Relaxed point defects in Ru3Si (P4/mmm)

Each is one defect in a periodic cell, named by the atoms that it adds and removes. Nearby atoms may have rearranged, and its site needn't be the most stable one. Unless it was free, the lattice is the bulk crystal's, which may come from another functional.

Cu in place of one Ru atom (CuRu47Si16), relaxed in r2SCAN:
64
Lattice="-5.616 -5.616 6.5897 -5.616 5.616 6.5897 -22.4639 0 13.1794" pbc="T T T"
Cu 0 0 0
Si -2.808 -2.808 3.295
Si -5.616 0 3.295
Si -2.801 0 3.275
Si -2.808 2.808 3.295
Ru -4.21 -1.392 4.743
Ru -4.21 1.392 4.743
Ru -8.434 -2.798 6.59
Ru -5.616 -2.746 6.59
Ru -11.232 0 6.59
Ru -8.431 0 6.59
Ru -5.616 0 6.59
Ru -5.616 2.746 6.59
Ru -8.434 2.798 6.59
Ru -9.84 -4.21 8.436
Ru -12.627 -1.395 8.449
Ru -9.837 -1.395 8.449
Ru -12.627 1.395 8.449
Ru -9.837 1.395 8.449
Ru -9.84 4.21 8.436
Si -14.04 -2.808 9.885
Si -11.232 -2.801 9.905
Si -16.848 0 9.885
Si -14.033 0 9.905
Si -11.232 0 9.937
Si -14.04 2.808 9.885
Si -11.232 2.801 9.905
Ru -12.638 -4.224 11.333
Ru -15.456 -1.406 11.333
Ru -15.456 1.406 11.333
Ru -12.638 4.224 11.333
Ru -12.655 -1.423 11.351
Ru -9.809 -1.423 11.351
Ru -12.655 1.423 11.351
Ru -9.809 1.423 11.351
Ru -19.646 -2.818 13.179
Ru -16.848 -2.816 13.179
Ru -19.594 0 13.179
Ru -16.848 0 13.179
Ru -14.102 0 13.179
Ru -19.646 2.818 13.179
Ru -16.848 2.816 13.179
Ru -21.058 -4.224 15.026
Ru -23.887 -1.423 15.008
Ru -21.041 -1.423 15.008
Ru -18.24 -1.406 15.026
Ru -23.887 1.423 15.008
Ru -21.041 1.423 15.008
Ru -18.24 1.406 15.026
Ru -21.058 4.224 15.026
Si -22.464 0 16.421
Si -22.464 -2.801 16.454
Si -19.663 0 16.454
Si -22.464 2.801 16.454
Ru -23.856 -4.21 17.923
Ru -23.859 -1.395 17.909
Ru -21.069 -1.395 17.909
Ru -23.859 1.395 17.909
Ru -21.069 1.395 17.909
Ru -23.856 4.21 17.923
Ru -25.264 0 19.769
Ru -29.486 -1.392 21.616
Ru -29.486 1.392 21.616
Si -30.895 0 23.084

Cu in place of one Si atom (CuRu48Si15), relaxed in r2SCAN:
64
Lattice="-5.616 -5.616 6.5897 -5.616 5.616 6.5897 -22.4639 0 13.1794" pbc="T T T"
Si -5.616 0 3.295
Ru -4.206 -1.399 4.742
Ru -4.206 1.399 4.742
Ru -8.424 -2.808 6.59
Ru -5.616 -2.8 6.583
Ru -8.416 0 6.596
Ru -5.616 0 6.59
Ru -8.424 2.808 6.59
Ru -5.616 2.8 6.583
Ru -9.822 -4.217 8.437
Ru -12.637 -1.405 8.439
Ru -9.827 -1.405 8.439
Ru -12.637 1.405 8.439
Ru -9.827 1.405 8.439
Ru -9.822 4.217 8.437
Si -11.232 -2.815 9.885
Si -16.848 0 9.885
Si -14.047 0 9.885
Si -11.232 0 9.885
Si -11.232 2.815 9.885
Ru -12.642 -4.217 11.332
Ru -15.449 -1.41 11.332
Ru -12.637 -1.405 11.33
Ru -9.827 -1.405 11.33
Ru -15.449 1.41 11.332
Ru -12.637 1.405 11.33
Ru -9.827 1.405 11.33
Ru -12.642 4.217 11.332
Ru -19.656 -2.808 13.179
Ru -16.848 -2.8 13.186
Ru -22.464 0 13.188
Ru -19.648 0 13.173
Ru -16.848 0 13.179
Ru -14.048 0 13.173
Ru -19.656 2.808 13.179
Ru -16.848 2.8 13.186
Ru -21.065 -4.206 15.027
Ru -23.885 -1.421 14.974
Ru -21.043 -1.421 14.974
Ru -18.258 -1.399 15.027
Ru -23.885 1.421 14.974
Ru -21.043 1.421 14.974
Ru -18.258 1.399 15.027
Ru -21.065 4.206 15.027
Si -25.268 -2.804 16.474
Si -22.464 -2.752 16.474
Si -19.66 -2.804 16.474
Si -25.216 0 16.474
Cu -22.464 0 16.474
Si -19.712 0 16.474
Si -25.268 2.804 16.474
Si -22.464 2.752 16.474
Si -19.66 2.804 16.474
Ru -23.863 -4.206 17.921
Ru -23.863 4.206 17.921
Ru -23.885 -1.421 17.974
Ru -21.043 -1.421 17.974
Ru -23.885 1.421 17.974
Ru -21.043 1.421 17.974
Ru -25.28 0 19.776
Ru -22.464 0 19.761
Ru -29.479 -1.41 21.617
Ru -29.479 1.41 21.617
Si -30.881 0 23.064

Mg in place of one Ru atom (MgRu47Si16), relaxed in r2SCAN:
64
Lattice="-5.616 -5.616 6.5897 -5.616 5.616 6.5897 -22.4639 0 13.1794" pbc="T T T"
Mg 0 0 0
Si -2.808 -2.808 3.295
Si -5.616 0 3.295
Si -2.794 0 3.278
Si -2.808 2.808 3.295
Ru -4.21 -1.392 4.744
Ru -4.21 1.392 4.744
Ru -8.424 -2.808 6.59
Ru -5.616 -2.724 6.59
Ru -11.232 0 6.59
Ru -8.419 0 6.59
Ru -5.616 0 6.59
Ru -5.616 2.724 6.59
Ru -8.424 2.808 6.59
Ru -9.84 -4.21 8.435
Ru -12.624 -1.392 8.436
Ru -9.84 -1.392 8.436
Ru -12.624 1.392 8.436
Ru -9.84 1.392 8.436
Ru -9.84 4.21 8.435
Si -14.04 -2.808 9.885
Si -11.232 -2.794 9.902
Si -16.848 0 9.885
Si -14.026 0 9.902
Si -8.438 0 9.902
Si -14.04 2.808 9.885
Si -11.232 2.794 9.902
Si -11.232 0 9.957
Ru -12.638 -4.224 11.334
Ru -15.456 -1.406 11.334
Ru -12.68 -1.448 11.326
Ru -9.784 -1.448 11.326
Ru -15.456 1.406 11.334
Ru -12.68 1.448 11.326
Ru -9.784 1.448 11.326
Ru -12.638 4.224 11.334
Ru -19.656 -2.808 13.179
Ru -16.848 -2.803 13.179
Ru -19.572 0 13.179
Ru -16.848 0 13.179
Ru -14.124 0 13.179
Ru -19.656 2.808 13.179
Ru -16.848 2.803 13.179
Ru -21.058 -4.224 15.025
Ru -23.911 -1.448 15.032
Ru -21.016 -1.448 15.032
Ru -18.24 -1.406 15.025
Ru -23.911 1.448 15.032
Ru -21.016 1.448 15.032
Ru -18.24 1.406 15.025
Ru -21.058 4.224 15.025
Si -22.464 0 16.402
Si -22.464 -2.794 16.457
Si -19.67 0 16.457
Si -22.464 2.794 16.457
Ru -23.856 -4.21 17.923
Ru -23.856 -1.392 17.923
Ru -21.072 -1.392 17.923
Ru -23.856 1.392 17.923
Ru -21.072 1.392 17.923
Ru -23.856 4.21 17.923
Ru -25.277 0 19.769
Ru -29.486 -1.392 21.615
Ru -29.486 1.392 21.615

Mg in place of one Si atom (MgRu48Si15), relaxed in r2SCAN:
64
Lattice="-5.616 -5.616 6.5897 -5.616 5.616 6.5897 -22.4639 0 13.1794" pbc="T T T"
Si -2.808 -2.808 3.295
Si -5.616 0 3.295
Si -2.808 2.808 3.295
Ru -4.209 -1.399 4.741
Ru -4.209 1.399 4.741
Ru -8.424 -2.808 6.59
Ru -5.616 -2.803 6.589
Ru -8.419 0 6.59
Ru -5.616 0 6.59
Ru -8.424 2.808 6.59
Ru -5.616 2.803 6.589
Ru -9.825 -4.217 8.438
Ru -12.635 -1.403 8.438
Ru -9.829 -1.403 8.438
Ru -12.635 1.403 8.438
Ru -9.829 1.403 8.438
Ru -9.825 4.217 8.438
Si -14.04 -2.808 9.885
Si -11.232 -2.812 9.885
Si -16.848 0 9.885
Si -14.044 0 9.885
Si -11.232 0 9.885
Si -14.04 2.808 9.885
Si -11.232 2.812 9.885
Ru -12.639 -4.217 11.331
Ru -15.449 -1.407 11.331
Ru -12.635 -1.403 11.331
Ru -9.829 -1.403 11.331
Ru -15.449 1.407 11.331
Ru -12.635 1.403 11.331
Ru -9.829 1.403 11.331
Ru -12.639 4.217 11.331
Ru -19.656 -2.808 13.179
Ru -16.848 -2.803 13.18
Ru -22.464 0 13.187
Ru -19.651 0 13.179
Ru -16.848 0 13.179
Ru -14.045 0 13.179
Ru -19.656 2.808 13.179
Ru -16.848 2.803 13.18
Ru -21.065 -4.209 15.028
Ru -23.904 -1.44 14.962
Ru -21.024 -1.44 14.962
Ru -18.255 -1.399 15.028
Ru -23.904 1.44 14.962
Ru -21.024 1.44 14.962
Ru -18.255 1.399 15.028
Ru -21.065 4.209 15.028
Si -22.464 -2.766 16.474
Si -25.23 0 16.474
Mg -22.464 0 16.474
Si -19.698 0 16.474
Si -22.464 2.766 16.474
Ru -23.863 -4.209 17.921
Ru -23.863 4.209 17.921
Ru -23.904 -1.44 17.986
Ru -21.024 -1.44 17.986
Ru -23.904 1.44 17.986
Ru -21.024 1.44 17.986
Ru -25.277 0 19.769
Ru -22.464 0 19.762
Ru -29.479 -1.407 21.617
Ru -29.479 1.407 21.617
Si -30.883 0 23.064

Rh in place of one Ru atom (RhRu47Si16), relaxed in r2SCAN:
64
Lattice="-5.616 -5.616 6.5897 -5.616 5.616 6.5897 -22.4639 0 13.1794" pbc="T T T"
Si -2.811 0.008 3.292
Si -2.811 2.8 3.292
Ru -4.212 -1.407 4.743
Ru -4.212 1.404 4.75
Ru -8.405 -2.794 6.588
Ru -5.648 -2.776 6.567
Ru -8.412 -0.012 6.595
Ru -5.63 -0.019 6.588
Ru -8.412 2.82 6.595
Ru -5.63 2.827 6.588
Ru -9.828 -4.212 8.425
Ru -12.64 -1.408 8.446
Ru -9.828 -1.404 8.437
Ru -12.636 1.404 8.437
Ru -9.828 1.404 8.428
Ru -9.828 4.212 8.437
Si -11.229 -5.608 9.882
Si -14.043 -2.811 9.891
Si -11.229 -2.816 9.882
Si -16.84 0.003 9.882
Si -14.048 0.003 9.882
Si -11.227 0.005 9.879
Si -8.429 0.005 9.879
Si -11.227 2.803 9.879
Si -8.429 2.803 9.879
Ru -12.638 -4.212 11.336
Ru -15.444 -1.406 11.336
Ru -12.629 -1.397 11.328
Ru -9.828 -1.401 11.332
Ru -15.444 1.404 11.339
Ru -12.633 1.404 11.332
Ru -12.629 4.205 11.328
Ru -9.828 1.404 11.351
Ru -19.642 -2.789 13.178
Ru -16.86 -2.796 13.185
Ru -19.624 -0.032 13.157
Ru -16.867 -0.014 13.178
Ru -14.021 -0.014 13.178
Ru -11.264 -0.032 13.157
Ru -16.867 2.822 13.178
Ru -16.86 5.604 13.185
Ru -21.06 -4.212 15.014
Ru -23.864 -1.4 15.035
Ru -21.06 -1.404 15.03
Ru -18.256 -1.4 15.035
Ru -23.868 1.404 15.03
Ru -18.252 1.404 15.03
Ru -21.06 4.212 15.03
Rh -21.06 1.404 15.053
Si -22.456 -2.811 16.472
Si -19.664 -2.811 16.472
Si -22.461 0.003 16.48
Si -19.659 0.003 16.48
Si -22.461 2.805 16.48
Ru -23.871 -4.212 17.922
Ru -23.875 -1.411 17.918
Ru -21.06 -1.402 17.926
Ru -23.865 1.404 17.926
Ru -21.06 1.404 17.949
Ru -23.875 4.219 17.918
Ru -25.24 -2.776 19.746
Ru -25.257 -0.019 19.768
Ru -29.48 -1.408 21.625
Ru -29.484 1.404 21.616

Rh in place of one Si atom (RhRu48Si15), relaxed in r2SCAN:
64
Lattice="-5.616 -5.616 6.5897 -5.616 5.616 6.5897 -22.4639 0 13.1794" pbc="T T T"
Si -5.616 0 3.295
Ru -4.208 -1.4 4.743
Ru -4.208 1.4 4.743
Ru -8.424 -2.808 6.59
Ru -5.616 -2.795 6.575
Ru -11.232 0 6.609
Ru -8.411 0 6.604
Ru -5.616 0 6.59
Ru -8.424 2.808 6.59
Ru -5.616 2.795 6.575
Ru -9.824 -4.216 8.436
Ru -12.632 -1.4 8.437
Ru -9.832 -1.4 8.437
Ru -12.632 1.4 8.437
Ru -9.832 1.4 8.437
Ru -9.824 4.216 8.436
Si -14.033 -2.802 9.885
Si -11.232 -2.818 9.885
Si -8.43 -2.802 9.885
Si -16.848 0 9.885
Si -14.05 0 9.885
Si -11.232 0 9.885
Si -14.033 2.802 9.885
Si -11.232 2.818 9.885
Si -8.43 2.802 9.885
Ru -12.64 -4.216 11.333
Ru -15.448 -1.408 11.333
Ru -12.632 -1.4 11.332
Ru -9.832 -1.4 11.332
Ru -15.448 1.408 11.333
Ru -12.632 1.4 11.332
Ru -9.832 1.4 11.332
Ru -12.64 4.216 11.333
Ru -19.656 -2.808 13.179
Ru -16.848 -2.795 13.194
Ru -19.643 0 13.165
Ru -16.848 0 13.179
Ru -14.053 0 13.165
Ru -11.232 0 13.16
Ru -19.656 2.808 13.179
Ru -16.848 2.795 13.194
Ru -21.064 -4.208 15.026
Ru -23.911 -1.447 14.975
Ru -21.017 -1.447 14.975
Ru -18.256 -1.4 15.026
Ru -23.911 1.447 14.975
Ru -21.017 1.447 14.975
Ru -18.256 1.4 15.026
Ru -21.064 4.208 15.026
Si -22.464 -2.749 16.474
Si -25.213 0 16.474
Rh -22.464 0 16.474
Si -19.715 0 16.474
Si -22.464 2.749 16.474
Ru -23.864 -4.208 17.923
Ru -23.864 4.208 17.923
Ru -23.911 -1.447 17.973
Ru -21.017 -1.447 17.973
Ru -23.911 1.447 17.973
Ru -21.017 1.447 17.973
Ru -25.285 0 19.783
Ru -29.48 -1.408 21.616
Ru -29.48 1.408 21.616
Si -30.878 0 23.064

Fe in place of one Ru atom (FeRu47Si16, net moment 4.1 μB), relaxed in r2SCAN:
64
Lattice="-5.616 -5.616 6.5897 -5.616 5.616 6.5897 -22.4639 0 13.1794" pbc="T T T"
Fe 0 0 0
Si -2.808 -2.808 3.295
Si -5.616 0 3.295
Si -2.799 0 3.276
Si -2.808 2.808 3.295
Ru -4.208 -1.396 4.742
Ru -4.208 1.396 4.742
Ru -8.433 -2.799 6.59
Ru -5.616 -2.757 6.59
Ru -11.232 0 6.59
Ru -8.428 0 6.59
Ru -5.616 0 6.59
Ru -8.433 2.799 6.59
Ru -5.616 2.757 6.59
Ru -9.836 -4.208 8.437
Ru -12.628 -1.396 8.449
Ru -9.836 -1.396 8.449
Ru -12.628 1.396 8.449
Ru -9.836 1.396 8.449
Ru -9.836 4.208 8.437
Si -14.04 -2.808 9.885
Si -11.232 -2.799 9.903
Si -16.848 0 9.885
Si -14.031 0 9.903
Si -11.232 0 9.938
Si -14.04 2.808 9.885
Si -11.232 2.799 9.903
Ru -12.64 -4.22 11.332
Ru -15.452 -1.408 11.332
Ru -15.452 1.408 11.332
Ru -12.64 4.22 11.332
Ru -12.654 -1.422 11.357
Ru -9.81 -1.422 11.357
Ru -12.654 1.422 11.357
Ru -9.81 1.422 11.357
Ru -19.647 -2.817 13.179
Ru -16.848 -2.812 13.179
Ru -19.605 0 13.179
Ru -16.848 0 13.179
Ru -14.09 0 13.179
Ru -19.647 2.817 13.179
Ru -16.848 2.812 13.179
Ru -21.056 -4.22 15.027
Ru -23.886 -1.422 15.001
Ru -21.042 -1.422 15.001
Ru -18.244 -1.408 15.027
Ru -23.886 1.422 15.001
Ru -21.042 1.422 15.001
Ru -18.244 1.408 15.027
Ru -21.056 4.22 15.027
Si -22.464 0 16.421
Si -22.464 -2.799 16.456
Si -19.665 0 16.456
Si -22.464 2.799 16.456
Ru -23.86 -4.208 17.922
Ru -23.86 -1.396 17.91
Ru -21.068 -1.396 17.91
Ru -23.86 1.396 17.91
Ru -21.068 1.396 17.91
Ru -23.86 4.208 17.922
Ru -25.268 0 19.769
Ru -29.488 -1.396 21.616
Ru -29.488 1.396 21.616
Si -30.897 0 23.083

Fe in place of one Si atom (FeRu48Si15, net moment 3 μB), relaxed in r2SCAN:
64
Lattice="-5.616 -5.616 6.5897 -5.616 5.616 6.5897 -22.4639 0 13.1794" pbc="T T T"
Si -5.616 0 3.295
Ru -4.209 -1.401 4.743
Ru -4.209 1.401 4.743
Ru -8.424 -2.808 6.59
Ru -5.616 -2.802 6.582
Ru -11.232 0 6.591
Ru -8.418 0 6.597
Ru -5.616 0 6.59
Ru -8.424 2.808 6.59
Ru -5.616 2.802 6.582
Ru -9.825 -4.215 8.436
Ru -12.634 -1.402 8.435
Ru -9.83 -1.402 8.435
Ru -12.634 1.402 8.435
Ru -9.83 1.402 8.435
Ru -9.825 4.215 8.436
Si -14.036 -2.804 9.885
Si -11.232 -2.814 9.885
Si -8.428 -2.804 9.885
Si -16.848 0 9.885
Si -14.046 0 9.885
Si -11.232 0 9.885
Si -14.036 2.804 9.885
Si -11.232 2.814 9.885
Si -8.428 2.804 9.885
Ru -12.639 -4.215 11.333
Ru -15.447 -1.407 11.333
Ru -12.634 -1.402 11.334
Ru -9.83 -1.402 11.334
Ru -15.447 1.407 11.333
Ru -12.634 1.402 11.334
Ru -9.83 1.402 11.334
Ru -12.639 4.215 11.333
Ru -19.656 -2.808 13.179
Ru -16.848 -2.802 13.187
Ru -19.65 0 13.172
Ru -16.848 0 13.179
Ru -14.046 0 13.172
Ru -11.232 0 13.178
Ru -19.656 2.808 13.179
Ru -16.848 2.802 13.187
Ru -21.063 -4.209 15.026
Ru -23.888 -1.424 14.999
Ru -21.04 -1.424 14.999
Ru -18.255 -1.401 15.026
Ru -23.888 1.424 14.999
Ru -21.04 1.424 14.999
Ru -18.255 1.401 15.026
Ru -21.063 4.209 15.026
Si -22.464 -2.774 16.474
Si -25.238 0 16.474
Fe -22.464 0 16.474
Si -19.69 0 16.474
Si -22.464 2.774 16.474
Ru -23.865 -4.209 17.923
Ru -23.888 -1.424 17.95
Ru -21.04 -1.424 17.95
Ru -23.888 1.424 17.95
Ru -21.04 1.424 17.95
Ru -23.865 4.209 17.923
Ru -25.278 0 19.776
Ru -29.481 -1.407 21.615
Ru -29.481 1.407 21.615
Si -30.882 0 23.064

Nb in place of one Ru atom (NbRu47Si16), relaxed in r2SCAN:
64
Lattice="-5.616 -5.616 6.5897 -5.616 5.616 6.5897 -22.4639 0 13.1794" pbc="T T T"
Nb 0 0 0
Si -2.808 -2.808 3.295
Si -5.616 0 3.295
Si -2.803 0 3.289
Si -2.808 2.808 3.295
Ru -4.209 -1.4 4.742
Ru -4.209 1.4 4.742
Ru -8.427 -2.805 6.59
Ru -5.616 -2.765 6.59
Ru -11.232 0 6.59
Ru -8.421 0 6.59
Ru -5.616 0 6.59
Ru -8.427 2.805 6.59
Ru -5.616 2.765 6.59
Ru -9.831 -4.209 8.437
Ru -12.629 -1.397 8.437
Ru -9.835 -1.397 8.437
Ru -12.629 1.397 8.437
Ru -9.835 1.397 8.437
Ru -9.831 4.209 8.437
Si -14.04 -2.808 9.885
Si -11.232 -2.803 9.891
Si -16.848 0 9.885
Si -14.035 0 9.891
Si -11.232 0 9.931
Si -8.429 0 9.891
Si -14.04 2.808 9.885
Si -11.232 2.803 9.891
Ru -12.639 -4.216 11.332
Ru -15.447 -1.407 11.332
Ru -12.663 -1.431 11.337
Ru -9.801 -1.431 11.337
Ru -15.447 1.407 11.332
Ru -12.663 1.431 11.337
Ru -9.801 1.431 11.337
Ru -12.639 4.216 11.332
Ru -19.653 -2.811 13.179
Ru -16.848 -2.805 13.179
Ru -19.613 0 13.179
Ru -16.848 0 13.179
Ru -14.083 0 13.179
Ru -19.653 2.811 13.179
Ru -16.848 2.805 13.179
Ru -21.057 -4.216 15.027
Ru -23.895 -1.431 15.021
Ru -21.033 -1.431 15.021
Ru -18.248 -1.407 15.027
Ru -23.895 1.431 15.021
Ru -21.033 1.431 15.021
Ru -18.248 1.407 15.027
Ru -21.057 4.216 15.027
Si -22.464 0 16.428
Si -22.464 -2.803 16.468
Si -19.661 0 16.468
Si -22.464 2.803 16.468
Ru -23.864 -4.209 17.921
Ru -23.861 -1.397 17.922
Ru -21.067 -1.397 17.922
Ru -23.861 1.397 17.922
Ru -21.067 1.397 17.922
Ru -23.864 4.209 17.921
Ru -25.275 0 19.769
Ru -29.487 -1.4 21.617
Ru -29.487 1.4 21.617

Nb in place of one Si atom (NbRu48Si15), relaxed in r2SCAN:
64
Lattice="-5.616 -5.616 6.5897 -5.616 5.616 6.5897 -22.4639 0 13.1794" pbc="T T T"
Si -5.616 0 3.295
Si -2.818 0 3.295
Ru -4.214 -1.405 4.744
Ru -4.214 1.405 4.744
Ru -8.424 -2.808 6.59
Ru -5.616 -2.802 6.585
Ru -11.232 0 6.602
Ru -8.418 0 6.594
Ru -5.616 0 6.59
Ru -8.424 2.808 6.59
Ru -5.616 2.802 6.585
Ru -9.83 -4.211 8.436
Ru -12.626 -1.394 8.43
Ru -9.837 -1.394 8.43
Ru -12.626 1.394 8.43
Ru -9.837 1.394 8.43
Ru -9.83 4.211 8.436
Si -14.017 -2.785 9.885
Si -11.232 -2.811 9.885
Si -8.447 -2.785 9.885
Si -16.848 0 9.885
Si -14.043 0 9.885
Si -11.232 0 9.885
Si -14.017 2.785 9.885
Si -11.232 2.811 9.885
Si -8.447 2.785 9.885
Ru -12.634 -4.211 11.333
Ru -15.443 -1.402 11.333
Ru -12.626 -1.394 11.339
Ru -9.837 -1.394 11.339
Ru -15.443 1.402 11.333
Ru -12.626 1.394 11.339
Ru -9.837 1.394 11.339
Ru -12.634 4.211 11.333
Ru -19.656 -2.808 13.179
Ru -16.848 -2.802 13.184
Ru -19.65 0 13.175
Ru -16.848 0 13.179
Ru -14.046 0 13.175
Ru -11.232 0 13.167
Ru -19.656 2.808 13.179
Ru -16.848 2.802 13.184
Ru -21.059 -4.214 15.025
Ru -23.928 -1.464 14.993
Ru -21 -1.464 14.993
Ru -18.25 -1.405 15.025
Ru -18.25 1.405 15.025
Ru -23.928 1.464 14.993
Ru -21 1.464 14.993
Ru -21.059 4.214 15.025
Si -22.464 -2.818 16.474
Nb -22.464 0 16.474
Si -19.646 0 16.474
Si -22.464 2.818 16.474
Ru -23.869 -4.214 17.923
Ru -23.869 4.214 17.923
Ru -23.928 -1.464 17.956
Ru -21 -1.464 17.956
Ru -23.928 1.464 17.956
Ru -21 1.464 17.956
Ru -25.278 0 19.773
Ru -29.485 -1.402 21.615
Ru -29.485 1.402 21.615
Si -30.885 0 23.064

Be in place of one Ru atom (BeRu47Si16), relaxed in r2SCAN:
64
Lattice="-5.616 -5.616 6.5897 -5.616 5.616 6.5897 -22.4639 0 13.1794" pbc="T T T"
Be 0 0 0
Si -2.808 -2.808 3.295
Si -5.616 0 3.295
Si -2.797 0 3.264
Si -2.808 2.808 3.295
Ru -4.207 -1.392 4.742
Ru -4.207 1.392 4.742
Ru -8.439 -2.793 6.59
Ru -5.616 -2.757 6.59
Ru -11.232 0 6.59
Ru -8.426 0 6.59
Ru -5.616 0 6.59
Ru -8.439 2.793 6.59
Ru -5.616 2.757 6.59
Ru -9.84 -4.207 8.437
Ru -9.84 4.207 8.437
Ru -12.625 -1.393 8.459
Ru -9.839 -1.393 8.459
Ru -12.625 1.393 8.459
Ru -9.839 1.393 8.459
Si -14.04 -2.808 9.885
Si -11.232 -2.797 9.915
Si -16.848 0 9.885
Si -14.029 0 9.915
Si -14.04 2.808 9.885
Si -11.232 2.797 9.915
Si -11.232 0 9.954
Ru -12.641 -4.224 11.332
Ru -15.456 -1.409 11.332
Ru -15.456 1.409 11.332
Ru -12.641 4.224 11.332
Ru -12.653 -1.421 11.377
Ru -9.811 -1.421 11.377
Ru -12.653 1.421 11.377
Ru -9.811 1.421 11.377
Ru -19.641 -2.823 13.179
Ru -16.848 -2.81 13.179
Ru -19.605 0 13.179
Ru -16.848 0 13.179
Ru -14.091 0 13.179
Ru -19.641 2.823 13.179
Ru -16.848 2.81 13.179
Ru -21.055 -4.224 15.027
Ru -23.885 -1.421 14.981
Ru -21.043 -1.421 14.981
Ru -18.24 -1.409 15.027
Ru -23.885 1.421 14.981
Ru -21.043 1.421 14.981
Ru -18.24 1.409 15.027
Ru -21.055 4.224 15.027
Si -22.464 -2.797 16.444
Si -22.464 0 16.405
Si -19.667 0 16.444
Si -22.464 2.797 16.444
Ru -23.856 -4.207 17.922
Ru -23.857 -1.393 17.9
Ru -21.071 -1.393 17.9
Ru -23.857 1.393 17.9
Ru -21.071 1.393 17.9
Ru -23.856 4.207 17.922
Ru -25.27 0 19.769
Ru -29.489 -1.392 21.617
Ru -29.489 1.392 21.617
Si -30.899 0 23.094

Be in place of one Si atom (BeRu48Si15), relaxed in r2SCAN:
64
Lattice="-5.616 -5.616 6.5897 -5.616 5.616 6.5897 -22.4639 0 13.1794" pbc="T T T"
Si -5.616 0 3.295
Ru -4.206 -1.399 4.743
Ru -4.206 1.399 4.743
Ru -8.424 -2.808 6.59
Ru -8.424 0 6.588
Ru -5.616 0 6.59
Ru -8.424 2.808 6.59
Ru -9.822 -4.217 8.437
Ru -12.639 -1.407 8.439
Ru -9.825 -1.407 8.439
Ru -12.639 1.407 8.439
Ru -9.825 1.407 8.439
Ru -9.822 4.217 8.437
Si -11.232 -2.812 9.885
Si -16.848 0 9.885
Si -14.044 0 9.885
Si -11.232 0 9.885
Si -11.232 2.812 9.885
Ru -12.641 -4.217 11.332
Ru -15.449 -1.41 11.332
Ru -12.639 -1.407 11.331
Ru -9.825 -1.407 11.331
Ru -15.449 1.41 11.332
Ru -12.639 1.407 11.331
Ru -9.825 1.407 11.331
Ru -12.641 4.217 11.332
Ru -19.656 -2.808 13.179
Ru -16.848 -2.808 13.177
Ru -22.464 0 13.195
Ru -19.655 0 13.181
Ru -16.848 0 13.179
Ru -14.04 0 13.181
Ru -19.656 2.808 13.179
Ru -16.848 2.808 13.177
Ru -21.065 -4.206 15.026
Ru -23.858 -1.394 15.008
Ru -21.07 -1.394 15.008
Ru -18.257 -1.399 15.026
Ru -23.858 1.394 15.008
Ru -21.07 1.394 15.008
Ru -18.257 1.399 15.026
Ru -21.065 4.206 15.026
Si -25.262 -2.798 16.474
Si -22.464 -2.759 16.474
Si -19.666 -2.798 16.474
Si -25.223 0 16.474
Be -22.464 0 16.474
Si -19.705 0 16.474
Si -25.262 2.798 16.474
Si -22.464 2.759 16.474
Si -19.666 2.798 16.474
Ru -23.863 -4.206 17.922
Ru -23.858 -1.394 17.941
Ru -21.07 -1.394 17.941
Ru -23.858 1.394 17.941
Ru -21.07 1.394 17.941
Ru -23.863 4.206 17.922
Ru -28.08 -2.808 19.771
Ru -25.272 0 19.767
Ru -22.464 0 19.754
Ru -28.08 2.808 19.771
Ru -29.479 -1.41 21.616
Ru -29.479 1.41 21.616
Si -30.884 0 23.064

Bi in place of one Ru atom (BiRu47Si16), relaxed in r2SCAN:
64
Lattice="-5.616 -5.616 6.5897 -5.616 5.616 6.5897 -22.4639 0 13.1794" pbc="T T T"
Bi 0 0 0
Si -2.808 -2.808 3.295
Si -5.616 0 3.295
Si -2.808 2.808 3.295
Ru -4.212 -1.397 4.74
Ru -4.212 1.397 4.74
Ru -8.423 -2.809 6.59
Ru -5.616 -2.676 6.59
Ru -11.232 0 6.59
Ru -8.412 0 6.59
Ru -5.616 0 6.59
Ru -5.616 2.676 6.59
Ru -8.423 2.809 6.59
Ru -9.835 -4.212 8.439
Ru -12.63 -1.398 8.42
Ru -9.834 -1.398 8.42
Ru -12.63 1.398 8.42
Ru -9.834 1.398 8.42
Ru -9.835 4.212 8.439
Si -14.04 -2.808 9.885
Si -11.232 -2.795 9.885
Si -16.848 0 9.885
Si -14.027 0 9.885
Si -11.232 0 9.882
Si -8.437 0 9.885
Si -14.04 2.808 9.885
Si -11.232 2.795 9.885
Ru -12.636 -4.219 11.33
Ru -12.684 -1.452 11.289
Ru -9.78 -1.452 11.289
Ru -15.451 -1.404 11.33
Ru -15.451 1.404 11.33
Ru -12.684 1.452 11.289
Ru -9.78 1.452 11.289
Ru -12.636 4.219 11.33
Ru -19.657 -2.807 13.179
Ru -16.848 -2.796 13.179
Ru -19.524 0 13.179
Ru -16.848 0 13.179
Ru -14.172 0 13.179
Ru -19.657 2.807 13.179
Ru -16.848 2.796 13.179
Ru -21.06 -4.219 15.029
Ru -18.245 -1.404 15.029
Ru -18.245 1.404 15.029
Ru -21.06 4.219 15.029
Ru -23.916 -1.452 15.07
Ru -21.012 -1.452 15.07
Ru -23.916 1.452 15.07
Ru -21.012 1.452 15.07
Si -22.464 -2.795 16.473
Si -25.259 0 16.473
Si -22.464 0 16.477
Si -19.668 0 16.473
Si -22.464 2.795 16.473
Ru -23.861 -4.212 17.919
Ru -23.862 -1.398 17.939
Ru -21.066 -1.398 17.939
Ru -23.862 1.398 17.939
Ru -21.066 1.398 17.939
Ru -23.861 4.212 17.919
Ru -25.284 0 19.769
Ru -29.484 -1.397 21.619
Ru -29.484 1.397 21.619
